Crystal record: La2CoNiCu2Si4 (P21/m)

La2CoNiCu2Si4 was modelled from LaNiCuSi2 (P4/nmm; itself a constructed crystal) by making a 2 + 2 superlattice of Ni and Co (100) planes (on the ordered crystal's own axes).

How was it computed?
Structure relaxed by r2SCAN in the program VASP. Relaxed separately: PBEsol (VASP) and the machine-learned potential PET-OMat-S.

Computing times, on virtual CPUs of a shared AMD EPYC server
Method | k-points | One run
r2SCAN (VASP) | 7×4×3 | 7.1 min on 16 CPUs
PBEsol (VASP) | 7×4×3 | 3.1 min on 16 CPUs
PET-OMat-S | n/a | under 1 s on 1 CPU
One run is the wall time to compute the 20-atom cell from scratch, at fixed geometry with those k-points, plus any analysis of its bands, orbitals and charges, which differs between methods.

The properties listed below are for a state with no moment on Co or Ni. The density of states is a broadened average over interpolated bands, and can be 20% or more from the value at the Fermi level itself.

What does the calculation predict?
Property | Method and value
Formation energy (eV/atom) | r2SCAN gives −0.652, PBEsol gives −0.713, PET-OMat-S gives −0.660
Volume per atom (Å³) | r2SCAN gives 16.46, PBEsol gives 16.07, PET-OMat-S gives 16.59
Bulk modulus (GPa) | PET-OMat-S gives 112
Density of states within 0.4 eV of E_F (states/eV per atom) | r2SCAN gives 0.48, PBEsol gives 0.53

It has no band gap in r2SCAN.

What is known of its stability?
At 0 K, PET-OMat-S finds no imaginary vibration in a supercell of 40 atoms.

Where are the atoms?
Monoclinic, P21/m (No. 11), with a = 8.236 Å, b = 4.114 Å, c = 9.713 Å, β = 90.0°
Si 2e (0.372, 1/4, 0.500), 2e (0.120, 3/4, 0.500), 2e (0.125, 1/4, 0.859), 2e (0.375, 3/4, 0.136)
Co 2e (0.127, 1/4, 0.617)
Ni 2e (0.624, 1/4, 0.617)
Cu 2e (0.625, 3/4, 0.000), 2e (0.875, 1/4, 0.000)
La 2e (0.125, 1/4, 0.252), 2e (0.626, 1/4, 0.254)